Relaxed structures: R3m Sb2TeSe2(0001) on P-3m1 MgI2(0001)

1 cell of Sb2TeSe2(0001) on 1 of MgI2(0001), with [11-20] along [11-20]; the film is strained by +1.0% and +1.0% in the plane and −0.9% along its normal. The learned potential PET-MAD placed the film on the substrate, for up to three pairs of terminations. DFT then relaxed up to 6 Å on each side of the interface, with the rest of the substrate held and the rest of the film rigid, and the same atoms of each slab alone.

The interface (6 I, 3 Mg, 6 Sb, 6 Se and 3 Te atoms), relaxed in r2SCAN+rVV10:
24
Lattice="4.1553 0 0 -2.0777 3.5986 0 0 0 60.48" pbc="T T F"
I 2.075 1.196 6.809
Mg 2.073 3.593 8.463
I -0.005 2.395 10.123
I 2.078 1.2 13.644
Mg 0 0 15.309
I 0 2.399 16.975
I 2.082 1.242 20.441
Mg 0.005 0.044 22.106
I 0.005 2.445 23.767
Te 2.097 1.264 27.166
Sb 0.019 0.066 28.916
Se 0.019 2.463 30.722
Sb 2.101 1.261 32.541
Se 0.024 0.061 34.029
Te 0.024 2.46 37.004
Sb 2.101 1.261 38.757
Se 0.024 0.061 40.587
Sb 0.024 2.46 42.376
Se 2.102 1.261 43.864
Te 0.024 0.061 46.839
Sb 0.024 2.46 48.592
Se 2.108 1.263 50.418
Sb 0.026 0.06 52.232
Se 0.03 2.46 53.705

The strained slab of R3m Sb2TeSe2(0001) alone (6 Sb, 6 Se and 3 Te atoms), relaxed in r2SCAN+rVV10:
15
Lattice="4.1553 0 0 -2.0777 3.5986 0 0 0 40.32" pbc="T T F"
Te 2.095 1.267 6.881
Sb 0.017 0.069 8.632
Se 0.017 2.466 10.444
Sb 2.096 1.263 12.263
Se 0.019 0.064 13.752
Te 0.019 2.463 16.727
Sb 2.096 1.263 18.479
Se 0.019 0.064 20.309
Sb 0.018 2.463 22.098
Se 2.096 1.263 23.587
Te 0.019 0.064 26.562
Sb 0.018 2.463 28.314
Se 2.102 1.266 30.14
Sb 0.021 0.063 31.954
Se 0.024 2.463 33.428
